Relaxed structures: Cmcm YSi(010) on Fm-3m Cu(111)

2 cells of YSi(010) on 6 of Cu(111), with [100] along [1-21]; the film is strained by +2.2% and −1.3% in the plane and +0.0% along its normal. The learned potential PET-MAD placed the film on the substrate, for up to three pairs of terminations. DFT then relaxed up to 6 Å on each side of the interface, with the rest of the substrate held and the rest of the film rigid, and the same atoms of each slab alone.

The interface (36 Cu, 12 Si and 12 Y atoms), relaxed in r2SCAN+rVV10:
60
Lattice="0 4.3716 0 -7.5718 0 0 0 0 40.32" pbc="T T F"
Cu -6.309 0.724 7.242
Cu -3.785 0.724 7.242
Cu -1.261 0.724 7.242
Cu -5.047 2.909 7.242
Cu -2.523 2.909 7.242
Cu 0.001 2.909 7.242
Cu -5.048 1.452 9.27
Cu -2.524 1.452 9.27
Cu 0 1.452 9.27
Cu -6.31 3.638 9.27
Cu -3.786 3.638 9.27
Cu -1.262 3.638 9.27
Cu -7.567 0.002 11.302
Cu -5.043 0.002 11.302
Cu -2.519 0.002 11.302
Cu -6.305 2.188 11.302
Cu -3.781 2.188 11.302
Cu -1.257 2.188 11.302
Cu -6.316 0.737 13.323
Cu -3.783 0.734 13.322
Cu -1.247 0.738 13.322
Cu -7.568 2.939 13.384
Cu -5.033 2.954 13.389
Cu -2.531 2.955 13.388
Cu -5.059 1.424 15.29
Cu -2.508 1.425 15.285
Cu -7.568 1.417 15.355
Cu -6.286 3.646 15.468
Cu -1.279 3.648 15.466
Cu -3.783 3.705 15.598
Cu -3.781 1.929 17.221
Cu -6.256 2.007 17.326
Cu -1.314 2.007 17.317
Cu -7.571 4.213 17.53
Cu -5.084 4.177 17.977
Cu -2.486 4.176 17.993
Y -3.81 2.036 19.819
Y -0.026 2.044 19.767
Si -5.684 4.224 20.438
Si -1.936 4.224 20.447
Si -0.024 4.225 22.022
Si -3.811 4.226 22.077
Y -5.714 2.04 22.7
Y -1.907 2.04 22.701
Y -3.811 4.226 25.018
Y -0.025 4.226 25.018
Si -5.703 2.04 25.691
Si -1.917 2.04 25.691
Si -3.81 2.04 27.294
Si -0.024 2.04 27.294
Y -5.703 4.226 27.968
Y -1.917 4.226 27.968
Y -3.813 2.04 30.264
Y -0.027 2.04 30.264
Si -5.708 4.228 30.963
Si -1.922 4.228 30.963
Si -3.816 4.23 32.545
Si -0.03 4.23 32.545
Y -5.71 2.047 33.131
Y -1.924 2.047 33.131

The strained slab of Cmcm YSi(010) alone (12 Si and 12 Y atoms), relaxed in r2SCAN+rVV10:
24
Lattice="0 4.3716 0 -7.5718 0 0 0 0 26.88" pbc="T T F"
Y -3.815 2.05 6.789
Y -0.029 2.05 6.789
Si -5.708 4.236 7.351
Si -1.922 4.236 7.351
Si -3.815 4.235 8.979
Si -0.029 4.235 8.979
Y -5.708 2.049 9.64
Y -1.922 2.049 9.64
Y -3.813 4.233 11.966
Y -0.027 4.233 11.966
Si -5.706 2.048 12.639
Si -1.92 2.048 12.639
Si -3.813 2.048 14.242
Si -0.027 2.048 14.242
Y -5.706 4.233 14.916
Y -1.92 4.233 14.916
Y -3.816 2.047 17.212
Y -0.03 2.047 17.212
Si -5.711 4.236 17.911
Si -1.925 4.236 17.911
Si -3.818 4.238 19.493
Si -0.033 4.238 19.493
Y -5.713 2.055 20.078
Y -1.927 2.055 20.078
